Relaxed surfaces of In2AsSeLiTe (P-4m2)

Miller indices refer to the conventional cell with roughly a = 4.3 Å, c = 18.7 Å. A slab's termination, or an adsorbate's site, needn't be the most stable one. Unless it was free, the lattice is the bulk crystal's, which may come from another functional.

A (001) slab (4 As, 8 In, 4 Li, 4 Se and 4 Te atoms), relaxed in r2SCAN+rVV10 with the first 14 atoms held:
24
Lattice="6.0966 0 0 0 6.0966 0 0 0 32.8436" pbc="T T F"
As 4.572 1.524 11.521
As 1.524 4.572 11.521
In 0 0 13.033
In 3.048 3.048 13.033
As 1.524 1.524 14.545
As 4.572 4.572 14.545
In 3.048 0 16.051
In 0 3.048 16.051
Se 4.572 1.524 17.562
Se 1.524 4.572 17.562
Li 0 0 18.896
Li 3.048 3.048 18.896
Te 1.524 1.524 20.535
Te 4.572 4.572 20.535
Li 0 0 7.833
Se 1.637 1.637 8.483
Se 4.46 4.46 8.483
In 3.048 0 10.009
In 0 3.048 10.009
In 3.048 0 22.29
In 0 3.048 22.29
Te 4.751 1.346 24.052
Te 1.346 4.751 24.052
Li 3.048 3.048 24.925

A (116) slab (10 As, 20 In, 10 Li, 10 Se and 10 Te atoms), relaxed in r2SCAN+rVV10:
60
Lattice="6.0966 0 0 0 26.0173 0 0 0 23.4407" pbc="T T F"
Te 4.548 11.226 6.909
Te 4.488 6.591 6.971
As 4.402 19.671 7.171
Se 4.735 1.998 7.259
As 4.492 23.887 7.276
Se 4.482 15.382 7.404
Li 5.811 4.198 7.481
Li 5.998 13.344 7.643
In 5.703 8.959 7.695
In 5.674 17.586 7.958
In 5.75 21.754 7.985
In 5.868 25.96 8.038
Li 3.254 2.056 9.266
Te 1.619 4.26 9.381
In 3.132 6.577 9.423
Li 3.304 11.227 9.367
Te 1.688 8.989 9.504
Se 1.582 13.131 9.483
In 3.121 19.617 9.506
In 3.068 15.255 9.596
As 1.596 17.452 9.585
In 3.207 23.879 9.585
Se 1.728 0.02 9.733
As 1.617 21.756 9.686
Se 4.631 11.032 11.604
In 0.067 13.148 11.62
Te 4.662 2.1 11.681
In 0.104 4.437 11.72
Li 0.142 9.031 11.725
As 4.612 15.296 11.728
In 0.048 17.446 11.72
As 4.612 19.595 11.713
Li 0.142 25.861 11.716
Te 4.662 6.774 11.76
In 0.067 21.744 11.82
Se 4.631 23.86 11.837
Se 1.728 8.854 13.708
As 1.617 13.135 13.754
In 3.068 19.637 13.845
In 3.207 11.013 13.856
In 3.121 15.274 13.935
As 1.596 17.439 13.855
Te 1.688 25.903 13.936
In 3.132 2.297 14.018
Se 1.582 21.761 13.958
Te 1.619 4.614 14.06
Li 3.304 23.664 14.074
Li 3.254 6.818 14.174
In 5.868 8.931 15.402
In 5.75 13.137 15.456
In 5.674 17.305 15.483
In 5.703 25.933 15.745
Li 5.998 21.547 15.798
Li 5.811 4.676 15.96
Se 4.482 19.509 16.037
Se 4.735 6.876 16.182
As 4.492 11.004 16.165
As 4.402 15.221 16.269
Te 4.488 2.283 16.47
Te 4.548 23.666 16.532

A (001) slab (4 As, 8 In, 4 Li, 4 Se and 4 Te atoms), relaxed in r2SCAN+rVV10:
24
Lattice="6.0966 0 0 0 6.0966 0 0 0 32.8436" pbc="T T F"
In 3.048 0 8.817
Te 4.875 1.827 8.837
Te 1.222 4.27 8.837
Li 0 0 10.544
Li 3.048 3.048 10.544
Se 1.554 1.494 11.894
Se 4.542 4.603 11.894
In 3.048 0 13.45
In 0 3.048 13.353
As 4.591 1.543 14.909
As 1.505 4.554 14.909
In 0 0 16.422
In 3.048 3.048 16.422
As 1.543 1.505 17.935
As 4.554 4.591 17.935
In 0 3.048 19.394
In 3.048 0 19.49
Se 4.603 1.554 20.95
Se 1.494 4.542 20.95
Li 0 0 22.3
Li 3.048 3.048 22.3
Te 1.827 1.222 24.007
In 0 3.048 24.026
Te 4.27 4.875 24.007

A (001) slab (8 As, 16 In, 8 Li, 8 Se and 8 Te atoms), relaxed in r2SCAN+rVV10 with the first 26 atoms held:
48
Lattice="6.0966 0 0 0 6.0966 0 0 0 51.3471" pbc="T T F"
In 3.048 0 16.051
In 0 3.048 16.051
Se 4.572 1.524 17.562
Se 1.524 4.572 17.562
Li 0 0 18.896
Li 3.048 3.048 18.896
Te 1.524 1.524 20.535
Te 4.572 4.572 20.535
In 3.048 0 22.285
In 0 3.048 22.285
Te 4.572 1.524 24.034
Te 1.524 4.572 24.034
Li 0 0 25.674
Li 3.048 3.048 25.674
Se 1.524 1.524 27.007
Se 4.572 4.572 27.007
In 3.048 0 28.518
In 0 3.048 28.518
As 4.572 1.524 30.024
As 1.524 4.572 30.024
In 0 0 31.536
In 3.048 3.048 31.536
As 1.524 1.524 33.048
As 4.572 4.572 33.048
In 3.048 0 34.555
In 0 3.048 34.555
Li 0 0 7.836
Se 1.638 1.638 8.482
Se 4.458 4.458 8.482
In 3.048 0 10.008
In 0 3.048 10.008
As 4.581 1.516 11.52
As 1.516 4.581 11.52
In 0 0 13.044
In 3.048 3.048 13.02
As 1.528 1.528 14.545
As 4.568 4.568 14.545
Se 4.578 1.518 36.066
Se 1.518 4.578 36.066
Li 0 0 37.426
Li 3.048 3.048 37.376
Te 1.543 1.543 39.042
Te 4.553 4.553 39.042
In 3.048 0 40.797
In 0 3.048 40.797
Te 4.753 1.344 42.559
Te 1.344 4.753 42.559
Li 3.048 3.048 43.428
